Relaxed structures: P4/mmm NbIr(101) on I4/mmm Bi2O2Te(112)

6 cells of NbIr(101) on 2 of Bi2O2Te(112), with [010] along [1-10]; the film is strained by −1.4% and −3.5% in the plane and +2.3% along its normal. The learned potential PET-MAD placed the film on the substrate, for up to three pairs of terminations. DFT then relaxed up to 6 Å on each side of the interface, with the rest of the substrate held and the rest of the film rigid, and the same atoms of each slab alone.

The strained slab of P4/mmm NbIr(101) alone (36 Ir and 36 Nb atoms), relaxed in r2SCAN+rVV10:
72
Lattice="5.6281 0 0 0 13.8877 0 0 0 25.6" pbc="T T F"
Nb 1.4 2.992 6.778
Nb 4.214 2.991 6.778
Nb 1.4 7.621 6.778
Nb 4.214 7.621 6.778
Nb 1.4 12.25 6.778
Nb 4.214 12.25 6.778
Ir 2.807 0.682 7.106
Ir 5.621 0.682 7.106
Ir 2.807 5.311 7.106
Ir 5.621 5.311 7.106
Ir 2.807 9.94 7.106
Ir 5.621 9.94 7.106
Ir 2.807 2.995 9.079
Ir 5.621 2.995 9.079
Ir 2.807 7.625 9.079
Ir 5.621 7.625 9.079
Ir 2.807 12.254 9.079
Ir 5.621 12.254 9.079
Nb 1.4 0.684 9.386
Nb 4.214 0.684 9.386
Nb 1.4 5.314 9.386
Nb 4.214 5.314 9.386
Nb 1.4 9.943 9.386
Nb 4.214 9.943 9.386
Ir 2.807 1.385 11.627
Ir 5.621 1.385 11.627
Nb 1.399 3.699 11.627
Nb 4.213 3.699 11.627
Ir 2.807 6.014 11.627
Ir 5.621 6.014 11.627
Nb 1.399 8.328 11.627
Nb 4.213 8.328 11.627
Ir 2.807 10.643 11.627
Ir 5.621 10.643 11.627
Nb 1.399 12.958 11.627
Nb 4.213 12.958 11.627
Nb 1.399 2.062 13.973
Nb 4.213 2.062 13.973
Ir 2.807 4.377 13.973
Ir 5.621 4.377 13.973
Nb 1.399 6.691 13.973
Nb 4.213 6.691 13.973
Ir 2.807 9.006 13.973
Ir 5.621 9.006 13.973
Nb 1.399 11.321 13.973
Nb 4.213 11.321 13.973
Ir 2.807 13.635 13.973
Ir 5.621 13.635 13.973
Nb 1.398 0.447 16.233
Nb 4.212 0.447 16.233
Nb 1.398 5.076 16.233
Nb 4.212 5.076 16.233
Nb 1.398 9.705 16.233
Nb 4.212 9.705 16.233
Ir 2.805 2.784 16.493
Ir 5.619 2.784 16.493
Ir 2.805 7.414 16.493
Ir 5.619 7.414 16.493
Ir 2.805 12.043 16.493
Ir 5.619 12.043 16.493
Ir 2.808 0.458 18.52
Ir 5.623 0.458 18.52
Ir 2.808 5.087 18.52
Ir 5.623 5.087 18.52
Ir 2.808 9.717 18.52
Ir 5.623 9.717 18.52
Nb 1.399 2.771 18.753
Nb 4.213 2.771 18.753
Nb 1.399 7.4 18.753
Nb 4.213 7.4 18.753
Nb 1.399 12.029 18.753
Nb 4.213 12.029 18.753
